Relaxed structures from a DFT study of an adatom of Pt on free-standing monolayer InSe

They can include metastable forms and reference structures, such as a clean host or a free molecule. Learned potentials proposed many of the starting structures, and made any amorphous part.

A slab (In72PtSe72, charge +2), relaxed in r2SCAN+rVV10:
145
Lattice="24.0428 0 0 -12.0214 20.8217 0 0 0 21" pbc="T T F"
Se -7.886 16.127 7.521
Se 11.836 16.09 7.456
Se 8.024 2.317 7.749
Se 5.996 5.783 7.75
Se 10.018 5.771 7.739
Se 7.983 9.226 7.717
Se 12.025 9.22 7.7
Se 16.068 9.215 7.732
Se 5.978 12.719 7.743
Se 9.945 12.658 7.673
Se 14.083 12.664 7.663
Se 3.997 2.313 7.824
Se 12.041 2.304 7.763
Se 16.055 2.304 7.793
Se 20.068 2.335 7.78
Se -1.99 5.791 7.805
Se 1.997 5.785 7.797
Se 14.047 5.762 7.75
Se 18.065 5.763 7.787
Se -4.002 9.261 7.79
Se -0.009 9.261 7.795
Se 3.986 9.255 7.771
Se -6.003 12.719 7.798
Se -2.005 12.732 7.774
Se 1.987 12.732 7.785
Se -4.018 16.211 7.806
Se -0.014 16.202 7.798
Se 3.994 16.194 7.785
Se 8.003 16.204 7.779
Se 6.013 19.649 7.766
Se -5.985 19.679 7.759
Se -1.975 19.663 7.766
Se 2.03 19.66 7.794
Se -10.013 19.755 7.759
Se 0.018 2.29 7.873
Se 10.141 19.645 7.908
In 13.979 17.244 8.341
In 12.01 13.798 8.791
In 8.044 20.811 8.918
In 8.062 0.019 9.034
In 6.04 3.488 9.04
In 10.033 3.469 9.029
In 14.031 3.464 9.048
In 8.011 6.925 9.018
In 12.028 6.914 9.006
In 16.041 6.913 9.036
In 10.002 10.344 8.973
In 14.039 10.34 8.97
In 6.004 10.4 9.022
In -8.028 13.902 8.962
In 7.984 13.851 9.002
In 10.036 17.264 9.048
In -6.042 17.368 9.014
In 4.076 0.003 9.073
In 12.04 0.005 9.054
In 16.037 0.001 9.068
In -1.99 3.499 9.09
In 2.02 3.507 9.114
In 18.042 3.467 9.07
In 4.013 6.948 9.054
In -3.998 6.953 9.072
In 0.011 6.96 9.084
In -2.003 10.427 9.07
In 1.998 10.419 9.064
In 18.027 10.389 9.056
In -3.988 13.884 9.058
In -0.009 13.884 9.07
In 3.993 13.872 9.056
In 1.992 17.347 9.072
In 5.986 17.338 9.056
In -2.002 17.372 9.076
In 0.076 0.037 9.225
In 13.878 16.651 11.06
In 12.077 13.611 11.581
In 19.708 0.209 11.684
In 8.097 0.036 11.819
In 12.047 0.007 11.841
In 6.062 3.524 11.822
In 10.04 3.478 11.817
In 14.027 3.47 11.834
In 8.024 6.945 11.806
In 12.028 6.913 11.794
In 16.04 6.912 11.824
In 4.023 6.972 11.842
In 10.009 10.343 11.757
In 14.055 10.289 11.755
In 1.998 10.434 11.85
In 6.014 10.415 11.81
In 17.996 10.44 11.841
In -4.022 13.917 11.833
In 4 13.883 11.844
In 7.995 13.866 11.785
In 15.93 13.912 11.797
In 5.991 17.346 11.837
In -6.135 17.446 11.82
In 16.011 0.007 11.864
In 4.142 0.051 11.854
In -2.006 3.539 11.87
In 2.022 3.548 11.899
In 18.021 3.494 11.866
In -4.013 6.994 11.858
In 0.003 6.982 11.872
In -2.016 10.452 11.857
In -0.023 13.894 11.858
In 10.108 17.133 11.851
In 1.976 17.344 11.859
In -2.052 17.378 11.863
In 0.301 0.138 12.014
Se 14.02 12.614 13.024
Se 10.056 12.704 12.976
Se 8.039 2.334 13.106
Se 12.032 2.318 13.114
Se 16.034 2.316 13.134
Se 4.06 2.375 13.105
Se -2.021 5.839 13.148
Se 6.032 5.818 13.114
Se 10.027 5.79 13.087
Se 14.029 5.783 13.101
Se 18.046 5.787 13.135
Se 12.024 9.237 13.055
Se 16.032 9.22 13.11
Se -4.04 9.316 13.13
Se -0.014 9.298 13.137
Se 4.018 9.286 13.112
Se 8.022 9.259 13.084
Se 1.994 12.749 13.128
Se 6.026 12.729 13.099
Se -6.102 12.825 13.071
Se -2.045 12.764 13.141
Se -4.143 16.24 13.079
Se -0.047 16.21 13.132
Se 4.003 16.202 13.126
Se 8.009 16.186 13.096
Se -8.384 16.458 13.069
Se -5.91 19.701 13.127
Se -1.97 19.685 13.136
Se 2.021 19.661 13.139
Se 20.059 2.298 13.165
Se -0.021 2.445 13.208
Se 2.02 5.852 13.158
Se 12.006 15.791 13.154
Se 6.056 19.661 13.153
Pt 13.323 17.898 13.277
Se 11.146 19.026 13.425
Se -9.739 20.096 13.544

A slab (In72PtSe72, charge +2), relaxed in r2SCAN+rVV10:
145
Lattice="24.0428 0 0 -12.0214 20.8217 0 0 0 21" pbc="T T F"
Se -0.001 2.355 7.546
Se -7.946 16.155 7.502
Se 7.978 16.178 7.546
Se 12.045 16.2 7.478
Se -10.01 19.642 7.48
Se 9.996 19.679 7.535
Se 4.006 2.341 7.6
Se 8.015 2.319 7.618
Se 12.013 2.319 7.618
Se 16.011 2.325 7.601
Se 20.022 2.321 7.614
Se -2.001 5.789 7.601
Se 2.008 5.797 7.611
Se 6.013 5.789 7.623
Se 10.012 5.788 7.624
Se 14.016 5.791 7.618
Se 18.025 5.79 7.612
Se -3.992 9.242 7.6
Se 16.032 9.25 7.601
Se 0.011 9.253 7.607
Se 4.012 9.254 7.615
Se 8.012 9.251 7.624
Se 12.018 9.252 7.618
Se -5.971 12.696 7.572
Se -1.98 12.713 7.598
Se 2.011 12.718 7.607
Se 6.004 12.718 7.612
Se 9.994 12.713 7.603
Se 14.051 12.704 7.58
Se -3.963 16.176 7.573
Se 0.019 16.19 7.601
Se 4.005 16.192 7.605
Se -5.981 19.654 7.579
Se -1.999 19.666 7.603
Se 1.994 19.669 7.612
Se 5.995 19.674 7.612
In 0.014 0.016 8.699
In 12.032 13.894 8.739
In -9.953 17.313 8.711
In 10.012 17.333 8.699
In -8.019 20.809 8.74
In 20.023 0.005 8.843
In -7.962 13.858 8.825
In -5.965 17.32 8.824
In 8.035 0.004 8.879
In 12.015 0.007 8.893
In 16 0.023 8.881
In -2.009 3.487 8.863
In 1.995 3.494 8.867
In 6.026 3.483 8.891
In 10.02 3.478 8.901
In 14.011 3.48 8.894
In 18 3.484 8.882
In -4.009 6.94 8.884
In 8.016 6.94 8.908
In 12.016 6.936 8.901
In 16.019 6.943 8.892
In -0.002 6.951 8.885
In 4.012 6.95 8.897
In -5.994 10.392 8.872
In -1.994 10.406 8.883
In 2.007 10.411 8.892
In 6.007 10.405 8.897
In 10.016 10.393 8.892
In 14.034 10.389 8.878
In -3.979 13.866 8.865
In 0.011 13.878 8.884
In 3.998 13.878 8.888
In 7.991 13.882 8.87
In -1.979 17.348 8.873
In 2.004 17.355 8.886
In 5.995 17.351 8.865
In 4.07 0.041 11.533
In 0.141 0.11 11.484
In 12.023 13.802 11.531
In -9.795 17.217 11.482
In 9.993 17.176 11.483
In 19.958 0.043 11.629
In 22.029 3.477 11.647
In -7.947 13.831 11.61
In -5.937 17.319 11.609
In 6 17.357 11.65
In 8.02 0.006 11.669
In 11.999 0.01 11.681
In 15.97 0.034 11.667
In 1.993 3.494 11.658
In 6.021 3.477 11.68
In 10.013 3.478 11.689
In 14 3.486 11.683
In 17.979 3.501 11.668
In -0.003 6.947 11.672
In 4.009 6.948 11.683
In 8.014 6.941 11.696
In 12.011 6.941 11.689
In 20.037 6.933 11.671
In 16.01 6.954 11.68
In -5.99 10.384 11.658
In -1.994 10.404 11.67
In 2.007 10.41 11.679
In 6.008 10.408 11.683
In 10.018 10.399 11.682
In 14.025 10.399 11.668
In -3.98 13.867 11.653
In 0.011 13.878 11.671
In 4.002 13.881 11.674
In 7.99 13.885 11.66
In -1.971 17.348 11.659
In 2.01 17.356 11.673
Se -0.009 2.265 12.931
Se 3.97 2.258 12.911
Se 20.014 2.337 12.924
Se -1.998 5.762 12.944
Se -3.994 9.239 12.949
Se -5.986 12.699 12.931
Se -1.992 12.719 12.946
Se 10.05 12.787 12.91
Se 14.015 12.788 12.886
Se -7.913 16.134 12.909
Se -3.976 16.188 12.93
Se 4.029 16.202 12.946
Se 8.053 16.232 12.934
Se 12.181 16.339 12.947
Se -10.057 19.451 12.941
Se -6.078 19.643 12.886
Se 5.975 19.675 12.924
Se 7.999 2.304 12.96
Se 12.008 2.316 12.966
Se 16.006 2.328 12.964
Se 1.999 5.773 12.952
Se 5.999 5.774 12.968
Se 10.012 5.788 12.975
Se 14.016 5.796 12.965
Se 18.023 5.799 12.953
Se 0.005 9.248 12.955
Se 4.01 9.254 12.965
Se 8.018 9.269 12.969
Se 12.024 9.272 12.96
Se 16.028 9.277 12.954
Se 2.012 12.724 12.957
Se 6.021 12.736 12.954
Se 0.018 16.193 12.95
Pt 11.522 18.797 13.001
Se -2.026 19.655 12.955
Se 1.985 19.668 12.956
Se 9.606 19.902 13.522

A slab (In72PtSe72), relaxed in r2SCAN+rVV10:
145
Lattice="24.0428 0 0 -12.0214 20.8217 0 0 0 21" pbc="T T F"
Se -0.002 2.417 7.569
Se 3.996 2.302 7.709
Se 8.007 2.307 7.677
Se 12.02 2.304 7.68
Se 16.032 2.308 7.675
Se 20.044 2.306 7.704
Se -2.011 5.819 7.67
Se 2.008 5.818 7.672
Se 6.006 5.78 7.673
Se 10.015 5.776 7.672
Se 14.025 5.776 7.672
Se 18.034 5.781 7.672
Se 12.02 9.246 7.681
Se -4.012 9.275 7.678
Se -0.001 9.284 7.679
Se 4.011 9.275 7.679
Se 8.011 9.252 7.682
Se 16.029 9.252 7.681
Se -6.021 12.74 7.701
Se -2.011 12.746 7.698
Se 2.01 12.745 7.697
Se 6.021 12.74 7.702
Se 10.022 12.721 7.714
Se 14.019 12.721 7.714
Se -4.03 16.207 7.719
Se -0.001 16.205 7.704
Se 4.028 16.206 7.716
Se -10.024 19.621 7.742
Se 10.015 19.619 7.724
Se -6.034 19.66 7.746
Se -2.01 19.659 7.689
Se 2.006 19.66 7.688
Se 6.026 19.659 7.737
Se -8.054 16.211 7.786
Se 8.054 16.212 7.785
Se 12.022 16.198 7.804
In -0.01 0.1 8.799
In -1.995 3.505 8.934
In 1.992 3.503 8.935
In 8.014 6.935 8.949
In 12.02 6.929 8.949
In 16.026 6.935 8.949
In -4.021 6.962 8.948
In -0.001 6.97 8.946
In 4.019 6.962 8.949
In 3.981 -0.001 9.003
In 8.018 0.004 8.971
In 16.021 0.005 8.969
In 20.056 -0.002 8.988
In 6.015 3.472 8.96
In 10.014 3.464 8.951
In 14.025 3.464 8.95
In 18.024 3.473 8.958
In -2.01 10.428 8.961
In 2.008 10.428 8.961
In 6.017 10.42 8.962
In 10.018 10.395 8.966
In 14.023 10.395 8.966
In 18.024 10.42 8.962
In -4.018 13.889 8.985
In -0.001 13.891 8.974
In 4.016 13.89 8.984
In 8.023 13.868 9.007
In 12.02 13.855 9.014
In 16.019 13.868 9.007
In -6.022 17.346 9.033
In 6.02 17.347 9.028
In -2.011 17.354 8.981
In 2.01 17.354 8.979
In -0.002 20.814 8.96
In 10.038 17.346 9.12
In 14.004 17.341 9.126
In -0.027 0.359 11.569
In 16.014 0.004 11.75
In -2.019 3.542 11.726
In 2.015 3.536 11.726
In 6.012 3.47 11.743
In 10.014 3.463 11.736
In 14.025 3.463 11.735
In 18.027 3.471 11.741
In 8.012 6.925 11.734
In 12.02 6.919 11.733
In 16.028 6.925 11.734
In -0.001 6.976 11.73
In 4.023 6.965 11.732
In 20.017 6.966 11.731
In -2.008 10.426 11.746
In 2.008 10.426 11.746
In 6.012 10.408 11.747
In 10.011 10.367 11.75
In 14.03 10.367 11.75
In 18.031 10.406 11.747
In 0 20.814 11.746
In 8.029 0.003 11.752
In 8.016 13.848 11.788
In 12.021 13.78 11.798
In 16.03 13.843 11.788
In -4.014 13.884 11.771
In 0.001 13.888 11.758
In 4.015 13.886 11.77
In -6.038 17.341 11.816
In 6.04 17.343 11.811
In -2.01 17.352 11.766
In 2.012 17.352 11.765
In -8.052 20.807 11.788
In 8.048 20.811 11.772
In 10.095 17.346 11.914
In 13.958 17.337 11.919
Se 3.989 2.341 13.008
Se 8.013 2.319 13.024
Se 12.02 2.311 13.011
Se 16.027 2.319 13.022
Se 20.05 2.339 13.002
Se -2.012 5.834 13.009
Se 2.009 5.831 13.008
Se 6.005 5.783 13.015
Se 10.015 5.772 13.012
Se 14.025 5.772 13.012
Se 18.035 5.784 13.014
Se 8.001 9.225 13.022
Se 12.02 9.218 13.023
Se 16.04 9.225 13.021
Se -4.006 9.261 13.023
Se 0 9.275 13.019
Se 4.005 9.262 13.023
Se -5.996 12.696 13.049
Se -2.001 12.729 13.033
Se 2.003 12.73 13.032
Se 5.998 12.7 13.047
Se 0.001 16.199 13.034
Pt 12.03 19.123 13.004
Se -5.992 19.691 13.029
Se -1.997 19.668 13.035
Se 1.999 19.669 13.034
Se 5.997 19.693 13.024
Se -0.003 2.461 13.072
Se 14.043 12.65 13.06
Se 9.999 12.65 13.06
Se -8.009 16.127 13.078
Se 8.016 16.138 13.072
Se -4.003 16.193 13.055
Se 4.007 16.195 13.053
Se 12.021 16.002 13.207
Se -9.669 19.532 13.431
Se 9.682 19.553 13.416

A slab (In72PtSe72), relaxed in r2SCAN+rVV10:
145
Lattice="24.0428 0 0 -12.0214 20.8217 0 0 0 21" pbc="T T F"
Se 0.006 2.417 7.559
Se 4.003 2.314 7.68
Se 8.018 2.311 7.654
Se 12.03 2.306 7.665
Se 16.044 2.308 7.666
Se 20.053 2.298 7.705
Se -2.004 5.816 7.662
Se 2.014 5.824 7.651
Se 6.015 5.786 7.651
Se 10.024 5.779 7.653
Se 14.034 5.777 7.657
Se 18.042 5.779 7.663
Se 12.028 9.248 7.665
Se -4.007 9.275 7.666
Se 0.003 9.286 7.664
Se 4.015 9.279 7.659
Se 8.018 9.256 7.663
Se 16.036 9.254 7.669
Se -6.019 12.742 7.69
Se -2.008 12.747 7.683
Se 2.014 12.748 7.682
Se 6.024 12.743 7.684
Se 10.028 12.724 7.698
Se 14.025 12.724 7.701
Se -4.024 16.208 7.701
Se 0.005 16.208 7.69
Se 4.034 16.21 7.706
Se -10.008 19.62 7.698
Se 10.033 19.628 7.744
Se -6.016 19.659 7.713
Se -1.999 19.662 7.671
Se 2.018 19.662 7.676
Se 6.045 19.663 7.743
Se -8.051 16.212 7.768
Se 8.057 16.214 7.773
Se 12.02 16.2 7.791
In 0.028 0.102 8.792
In 8.029 0.007 8.949
In -1.986 3.502 8.927
In 2.001 3.51 8.916
In 6.025 3.477 8.934
In 10.023 3.467 8.931
In 14.035 3.466 8.937
In 8.022 6.938 8.929
In 12.029 6.932 8.932
In 16.034 6.936 8.936
In -4.014 6.963 8.939
In 0.006 6.972 8.931
In 4.026 6.965 8.928
In -2.005 10.43 8.947
In 2.013 10.43 8.944
In 6.022 10.422 8.943
In 10.025 10.398 8.948
In 0.008 20.816 8.945
In 3.995 0.002 8.955
In 16.031 0.005 8.962
In 20.07 0 9.01
In 18.034 3.472 8.952
In -6.013 10.422 8.95
In 14.029 10.398 8.952
In -4.013 13.892 8.97
In 0.003 13.893 8.959
In 4.021 13.892 8.969
In 8.028 13.869 8.99
In 12.025 13.857 9.003
In 16.022 13.871 8.996
In -6.017 17.35 9.01
In 6.025 17.347 9.024
In -2.007 17.356 8.963
In 2.015 17.356 8.967
In 10.039 17.342 9.117
In 14.007 17.35 9.098
In 0.074 0.36 11.561
In 8.032 0.008 11.73
In 16.015 0.005 11.742
In -2.008 3.533 11.719
In 2.027 3.549 11.709
In 6.024 3.476 11.717
In 10.023 3.466 11.716
In 14.034 3.465 11.722
In 18.037 3.47 11.736
In 8.02 6.928 11.713
In 12.028 6.921 11.716
In 16.036 6.927 11.721
In -4.018 6.966 11.722
In 0.005 6.978 11.715
In 4.031 6.969 11.711
In -6.009 10.412 11.736
In -2.005 10.429 11.732
In 2.011 10.427 11.729
In 6.015 10.407 11.728
In 10.018 10.369 11.733
In 14.036 10.371 11.736
In 0.001 13.89 11.743
In -2.012 17.354 11.749
In -8.037 20.819 11.737
In 0.003 20.815 11.73
In 8.013 13.839 11.771
In 12.023 13.784 11.786
In -4.013 13.89 11.756
In 4.016 13.885 11.755
In 16.027 13.856 11.777
In -6.041 17.348 11.793
In 6.038 17.34 11.806
In 2.011 17.353 11.753
In 8.058 20.803 11.796
In 10.078 17.334 11.909
In 13.94 17.355 11.893
Se 4.002 2.342 12.977
Se 8.02 2.323 13.002
Se 12.026 2.313 12.994
Se 16.033 2.321 13.013
Se 20.06 2.344 13.004
Se -2.002 5.831 12.995
Se 2.02 5.839 12.993
Se 6.013 5.786 12.993
Se 10.022 5.774 12.993
Se 14.032 5.774 12.997
Se 18.042 5.786 13.004
Se 8.006 9.227 13.002
Se 12.026 9.22 13.006
Se 16.045 9.228 13.009
Se -4.002 9.264 13.01
Se 0.003 9.277 13.003
Se 4.009 9.262 13.005
Se 10.001 12.65 13.045
Se -5.997 12.706 13.034
Se -2.001 12.733 13.018
Se 2.002 12.73 13.017
Se 5.996 12.694 13.032
Se 14.046 12.653 13.048
Se -4.008 16.2 13.036
Se -0.002 16.201 13.019
Se 4.001 16.191 13.043
Pt 11.995 19.122 12.993
Se -5.998 19.699 13.003
Se -1.998 19.672 13.017
Se 1.996 19.669 13.023
Se 5.989 19.688 13.022
Se 0.017 2.464 13.061
Se 8.005 16.118 13.066
Se -8.021 16.15 13.056
Se 12.023 16.006 13.194
Se 9.654 19.511 13.441
Se -9.696 19.579 13.376

A slab (In72PtSe72, charge +1, net moment 1 μB), relaxed in r2SCAN+rVV10:
145
Lattice="24.0428 0 0 -12.0214 20.8217 0 0 0 21" pbc="T T F"
Se 0.001 2.351 7.532
Se -7.983 16.18 7.537
Se 7.985 16.177 7.542
Se 12.002 16.193 7.518
Se 10.007 19.646 7.514
Se 4.009 2.303 7.612
Se 8.022 2.318 7.572
Se 12.027 2.315 7.577
Se 16.03 2.316 7.573
Se 20.039 2.329 7.569
Se -2.006 5.791 7.579
Se 2.003 5.783 7.583
Se 6.011 5.783 7.576
Se 10.023 5.786 7.576
Se 14.029 5.785 7.579
Se 18.032 5.785 7.581
Se 3.999 9.245 7.574
Se 8.011 9.249 7.569
Se -4.009 9.253 7.58
Se -0.005 9.252 7.578
Se 12.025 9.252 7.572
Se 16.03 9.253 7.581
Se -6.006 12.719 7.579
Se -2.008 12.721 7.578
Se 1.992 12.717 7.573
Se 5.992 12.71 7.561
Se 10.001 12.709 7.554
Se 14.039 12.72 7.569
Se -4.008 16.195 7.583
Se -0.01 16.191 7.575
Se 3.987 16.184 7.561
Se -10.018 19.665 7.59
Se -6.017 19.672 7.612
Se -2.001 19.664 7.575
Se 2.001 19.663 7.57
Se 5.99 19.656 7.555
In 24.009 0.033 8.75
In 16.015 0.004 8.846
In -2 3.485 8.846
In 6.003 10.399 8.845
In 10.015 10.395 8.844
In -8.001 13.878 8.846
In 3.993 13.873 8.845
In 7.991 13.862 8.829
In 12.011 13.875 8.775
In 1.991 17.35 8.846
In 5.984 17.339 8.83
In 9.989 17.333 8.785
In 14.036 17.309 8.756
In 8.006 20.816 8.772
In 8.036 0.014 8.856
In 12.024 0.002 8.851
In 2 3.479 8.856
In 6.032 3.478 8.857
In 10.027 3.474 8.853
In 14.026 3.473 8.854
In 18.023 3.476 8.853
In -4.011 6.945 8.858
In -0.001 6.946 8.857
In 4.011 6.939 8.857
In 8.018 6.938 8.851
In 12.025 6.939 8.854
In 16.028 6.94 8.859
In -6.009 10.406 8.857
In -2.005 10.41 8.857
In 1.999 10.407 8.853
In 14.025 10.401 8.852
In -4.003 13.878 8.856
In -0.005 13.879 8.854
In -6.004 17.345 8.857
In -2.002 17.355 8.857
In -8.018 20.819 8.877
In 23.888 0.128 11.529
In 14.053 17.167 11.536
In 8.063 0.021 11.638
In 12.038 0.004 11.638
In 16.026 0.004 11.633
In 19.998 0.018 11.557
In -2 3.493 11.637
In 2.012 3.475 11.641
In 6.05 3.495 11.64
In 10.035 3.48 11.64
In 14.032 3.474 11.641
In 18.029 3.472 11.64
In -4.01 6.946 11.643
In 0.002 6.946 11.642
In 4.011 6.936 11.642
In 8.025 6.948 11.638
In 12.029 6.943 11.64
In 16.029 6.941 11.646
In -6.009 10.407 11.642
In -2.005 10.41 11.643
In 2 10.407 11.639
In 6 10.394 11.63
In 10.019 10.402 11.63
In 14.024 10.407 11.639
In 7.98 13.847 11.613
In 12.014 13.836 11.56
In -7.995 13.874 11.636
In -4.002 13.879 11.641
In -0.005 13.878 11.639
In 3.994 13.872 11.631
In 1.986 17.349 11.631
In 5.968 17.336 11.614
In 9.895 17.278 11.562
In -6 17.356 11.642
In -2.004 17.355 11.643
In 4.049 0.019 11.664
Se 0 2.309 12.937
Se 4.035 2.346 12.911
Se 8.035 2.324 12.924
Se 12.033 2.315 12.916
Se 16.037 2.309 12.917
Se 20.054 2.284 12.893
Se -2.004 5.786 12.921
Se 2.001 5.777 12.918
Se 6.023 5.798 12.922
Se 10.026 5.792 12.917
Se 14.029 5.786 12.921
Se 18.037 5.778 12.921
Se 4.001 9.246 12.917
Se -4.009 9.254 12.923
Se -0.002 9.252 12.92
Se 8.016 9.264 12.913
Se 12.022 9.262 12.916
Se 16.025 9.262 12.92
Se -6.011 12.724 12.921
Se -2.006 12.723 12.92
Se 1.997 12.72 12.914
Se 5.995 12.706 12.907
Se 10.023 12.743 12.885
Se 14.008 12.755 12.893
Se -8.02 16.2 12.936
Se -4.013 16.194 12.919
Se -0.008 16.192 12.917
Se 3.986 16.188 12.908
Se 7.948 16.152 12.903
Pt 12.445 18.768 12.883
Se -5.96 19.672 12.911
Se -1.98 19.666 12.923
Se 2.018 19.66 12.914
Se 6.037 19.659 12.885
Se 11.897 16.188 12.975
Se 9.948 19.552 12.98
Se -9.654 19.851 13.486

A slab (In72PtSe72, charge +1, net moment 1 μB), relaxed in r2SCAN+rVV10:
145
Lattice="24.0428 0 0 -12.0214 20.8217 0 0 0 21" pbc="T T F"
Se -0.002 2.351 7.531
Se -7.984 16.18 7.537
Se 7.983 16.181 7.533
Se 12.041 16.198 7.517
Se -10.008 19.65 7.514
Se -5.991 19.659 7.549
Se 4.004 2.331 7.564
Se 8.013 2.319 7.566
Se 12.017 2.318 7.571
Se 16.021 2.321 7.565
Se 20.033 2.306 7.611
Se -2.004 5.785 7.578
Se 2.005 5.793 7.574
Se 6.01 5.788 7.575
Se 10.014 5.789 7.573
Se 14.021 5.79 7.571
Se 18.032 5.787 7.57
Se -3.999 9.248 7.569
Se 0.005 9.254 7.573
Se 4.008 9.256 7.575
Se 8.013 9.256 7.576
Se 12.018 9.257 7.568
Se 16.031 9.254 7.565
Se -5.992 12.714 7.556
Se -1.992 12.72 7.568
Se 2.008 12.724 7.573
Se 6.006 12.722 7.575
Se 10.002 12.722 7.565
Se 14.042 12.714 7.55
Se -3.986 16.187 7.555
Se 0.012 16.194 7.569
Se 4.009 16.197 7.578
Se -1.999 19.666 7.564
Se 2.004 19.667 7.569
Se 6.018 19.674 7.611
Se 10.017 19.668 7.581
In 0.029 0.033 8.749
In 8.028 0.007 8.838
In 12.021 0.006 8.845
In 2 3.486 8.842
In 6.019 3.478 8.846
In 10.017 3.476 8.847
In 14.017 3.478 8.847
In 12.018 6.943 8.848
In 16.026 6.943 8.846
In -6.003 10.403 8.84
In -1.999 10.41 8.848
In 10.017 10.404 8.848
In 14.028 10.4 8.84
In -7.991 13.866 8.824
In -3.994 13.876 8.839
In 0.005 13.882 8.848
In 8 13.88 8.844
In 12.03 13.878 8.77
In -9.986 17.336 8.782
In -5.983 17.342 8.823
In 10.005 17.315 8.751
In -1.99 17.352 8.839
In -8.005 20.819 8.769
In 16.008 0.018 8.852
In 20.041 -0.001 8.875
In -2 3.483 8.853
In 18.008 3.483 8.852
In 0 6.948 8.852
In 4.01 6.947 8.852
In 8.015 6.943 8.853
In 20.032 6.942 8.853
In 2.005 10.412 8.852
In 6.008 10.408 8.853
In 4.002 13.881 8.852
In 6.004 17.346 8.854
In 2.003 17.358 8.852
In 0.144 0.122 11.53
In 9.984 17.166 11.532
In 4.049 0.021 11.554
In 8.02 0.008 11.624
In 12.008 0.007 11.631
In 15.983 0.025 11.634
In 2.001 3.493 11.632
In 6.015 3.474 11.633
In 10.012 3.478 11.634
In 14.008 3.483 11.634
In 17.989 3.502 11.635
In 22.031 3.479 11.638
In -0.002 6.948 11.637
In 4.01 6.947 11.637
In 8.013 6.943 11.64
In 12.014 6.947 11.635
In 20.032 6.939 11.638
In 16.017 6.954 11.633
In -5.999 10.398 11.625
In -1.999 10.409 11.634
In 2.005 10.412 11.638
In 6.008 10.408 11.638
In 10.018 10.41 11.635
In 14.023 10.408 11.627
In 12.026 13.838 11.556
In -7.98 13.852 11.609
In -3.993 13.876 11.626
In 0.005 13.882 11.634
In 4.002 13.882 11.638
In 7.993 13.875 11.634
In -9.889 17.281 11.559
In -5.964 17.34 11.608
In -1.984 17.352 11.624
In 2.005 17.359 11.637
In 6.001 17.357 11.639
In 20 0.024 11.661
Se 0 2.309 12.932
Se 3.99 2.287 12.889
Se 8.007 2.312 12.91
Se 12.01 2.318 12.91
Se 16.008 2.328 12.921
Se 20.005 2.353 12.905
Se -2.001 5.781 12.916
Se 2.004 5.786 12.916
Se 6.006 5.78 12.915
Se 10.014 5.788 12.915
Se 14.017 5.795 12.911
Se 18.019 5.804 12.918
Se -4.001 9.25 12.912
Se 0.003 9.255 12.915
Se 4.008 9.255 12.918
Se 8.017 9.263 12.915
Se 12.021 9.265 12.912
Se 16.026 9.27 12.908
Se -5.994 12.709 12.903
Se -1.997 12.723 12.909
Se 2.006 12.725 12.916
Se 6.009 12.725 12.917
Se 10.034 12.756 12.891
Se 14.019 12.75 12.882
Se -7.942 16.156 12.899
Se -3.983 16.192 12.902
Se 0.009 16.195 12.911
Se 4.012 16.197 12.916
Se 8.019 16.199 12.935
Pt 11.592 18.757 12.883
Se -6.032 19.662 12.879
Se -2.015 19.664 12.906
Se 1.982 19.67 12.918
Se 5.965 19.675 12.904
Se 12.152 16.193 12.972
Se -9.948 19.56 12.97
Se 9.665 19.871 13.486
